Relaxed surfaces of TaTe5 (Cmcm)

Miller indices refer to the conventional cell with roughly a = 3.8 Å, b = 15.1 Å, c = 14.1 Å. A slab's termination, or an adsorbate's site, needn't be the most stable one. Unless it was free, the lattice is the bulk crystal's, which may come from another functional.

A (010) slab (4 Ta and 20 Te atoms), relaxed in r2SCAN:
24
Lattice="3.8275 0 0 0 14.0981 0 0 0 27.1623" pbc="T T F"
Te 0 9.214 7.447
Te 0 11.933 7.447
Te 1.914 3.525 8.444
Ta 1.914 10.574 9.144
Te 0 0.963 9.171
Te 0 6.086 9.171
Te 1.914 8.008 10.525
Te 1.914 13.139 10.525
Ta 0 3.525 10.555
Te 0 10.574 11.253
Te 1.914 2.162 12.247
Te 1.914 4.887 12.247
Te 1.914 9.211 14.915
Te 1.914 11.936 14.915
Te 0 3.525 15.91
Te 1.914 0.959 16.637
Te 1.914 6.09 16.637
Ta 0 10.574 16.607
Ta 1.914 3.525 18.018
Te 0 8.012 17.991
Te 0 13.135 17.991
Te 1.914 10.574 18.718
Te 0 2.165 19.715
Te 0 4.884 19.715

A (010) slab with Cl added as an adsorbate (1 Cl, 8 Ta and 40 Te atoms), relaxed in r2SCAN with the first 24 atoms held:
49
Lattice="7.6549 0 0 0 14.0981 0 0 0 27.1623" pbc="T T F"
Te 0 9.214 6.197
Te 3.827 9.214 6.197
Te 0 11.933 6.197
Te 3.827 11.933 6.197
Te 1.914 3.525 7.194
Te 5.741 3.525 7.194
Te 0 0.963 7.921
Te 3.827 0.963 7.921
Te 0 6.086 7.921
Te 3.827 6.086 7.921
Ta 1.914 10.574 7.894
Ta 5.741 10.574 7.894
Ta 0 3.525 9.305
Ta 3.827 3.525 9.305
Te 1.914 8.008 9.275
Te 5.741 8.008 9.275
Te 1.914 13.139 9.275
Te 5.741 13.139 9.275
Te 0 10.574 10.003
Te 3.827 10.574 10.003
Te 1.914 2.162 10.997
Te 5.741 2.162 10.997
Te 1.914 4.887 10.997
Te 5.741 4.887 10.997
Te 1.913 9.443 13.623
Te 5.74 9.426 13.634
Te 5.74 12.141 13.577
Te 1.913 12.156 13.586
Te 3.845 3.82 14.698
Te 7.634 3.822 14.698
Te 1.912 1.225 15.343
Ta 0 10.813 15.299
Ta 3.826 10.812 15.3
Te 5.739 1.218 15.357
Te 1.912 6.382 15.461
Te 5.741 6.378 15.484
Te 3.834 13.392 16.646
Te 7.646 13.392 16.644
Te 0.012 8.299 16.744
Te 3.815 8.297 16.745
Ta 1.911 3.772 16.792
Ta 5.74 3.775 16.837
Te 1.913 10.849 17.409
Te 5.741 10.818 17.414
Te 0.041 2.369 18.429
Te 3.786 2.37 18.432
Te 3.887 5.087 18.602
Te 7.582 5.087 18.609
Cl 5.753 7.353 19.494

A (010) slab with Cl added as an adsorbate (1 Cl, 8 Ta and 40 Te atoms), relaxed in r2SCAN with the first 24 atoms held:
49
Lattice="7.6549 0 0 0 14.0981 0 0 0 27.1623" pbc="T T F"
Te 0 9.214 6.197
Te 3.827 9.214 6.197
Te 0 11.933 6.197
Te 3.827 11.933 6.197
Te 1.914 3.525 7.194
Te 5.741 3.525 7.194
Te 0 0.963 7.921
Te 3.827 0.963 7.921
Te 0 6.086 7.921
Te 3.827 6.086 7.921
Ta 1.914 10.574 7.894
Ta 5.741 10.574 7.894
Ta 0 3.525 9.305
Ta 3.827 3.525 9.305
Te 1.914 8.008 9.275
Te 5.741 8.008 9.275
Te 1.914 13.139 9.275
Te 5.741 13.139 9.275
Te 0 10.574 10.003
Te 3.827 10.574 10.003
Te 1.914 2.162 10.997
Te 5.741 2.162 10.997
Te 1.914 4.887 10.997
Te 5.741 4.887 10.997
Te 1.923 9.051 13.59
Te 5.732 9.051 13.59
Te 1.929 11.769 13.564
Te 5.726 11.769 13.564
Te 0 3.414 14.719
Te 3.827 3.409 14.781
Ta 0 10.43 15.234
Ta 3.827 10.418 15.292
Te 1.926 0.831 15.36
Te 5.728 0.831 15.36
Te 1.899 5.953 15.482
Te 5.756 5.953 15.482
Te 0 12.978 16.595
Te 0 7.932 16.652
Te 3.827 7.878 16.736
Te 3.827 12.99 16.664
Ta 1.843 3.357 16.878
Ta 5.811 3.357 16.878
Te 1.898 10.426 17.381
Te 5.757 10.426 17.381
Te 0 1.831 18.402
Te 3.827 1.998 18.516
Te 3.827 4.694 18.533
Te 0 4.585 18.854
Cl 0 7.098 19.801

A (010) slab (8 Ta and 40 Te atoms), relaxed in r2SCAN with the first 24 atoms held:
48
Lattice="7.6549 0 0 0 14.0981 0 0 0 27.1623" pbc="T T F"
Te 0 9.214 6.197
Te 3.827 9.214 6.197
Te 0 11.933 6.197
Te 3.827 11.933 6.197
Te 1.914 3.525 7.194
Te 5.741 3.525 7.194
Te 0 0.963 7.921
Te 3.827 0.963 7.921
Te 0 6.086 7.921
Te 3.827 6.086 7.921
Ta 1.914 10.574 7.894
Ta 5.741 10.574 7.894
Ta 0 3.525 9.305
Ta 3.827 3.525 9.305
Te 1.914 8.008 9.275
Te 5.741 8.008 9.275
Te 1.914 13.139 9.275
Te 5.741 13.139 9.275
Te 0 10.574 10.003
Te 3.827 10.574 10.003
Te 1.914 2.162 10.997
Te 5.741 2.162 10.997
Te 1.914 4.887 10.997
Te 5.741 4.887 10.997
Te 1.903 9.201 13.64
Te 5.73 9.196 13.642
Te 1.903 11.934 13.64
Te 5.731 11.929 13.639
Te 3.818 3.507 14.637
Te 7.645 3.511 14.636
Ta 3.817 10.563 15.327
Ta 7.645 10.563 15.327
Te 1.905 0.936 15.375
Te 5.733 0.931 15.38
Te 1.902 6.09 15.365
Te 5.729 6.088 15.365
Ta 1.902 3.515 16.745
Ta 5.733 3.513 16.747
Te 3.814 7.991 16.708
Te 7.643 7.99 16.707
Te 3.818 13.13 16.719
Te 7.646 13.129 16.719
Te 1.904 10.561 17.438
Te 5.731 10.559 17.438
Te 3.816 2.154 18.439
Te 7.647 2.154 18.442
Te 3.82 4.875 18.443
Te 7.643 4.875 18.444
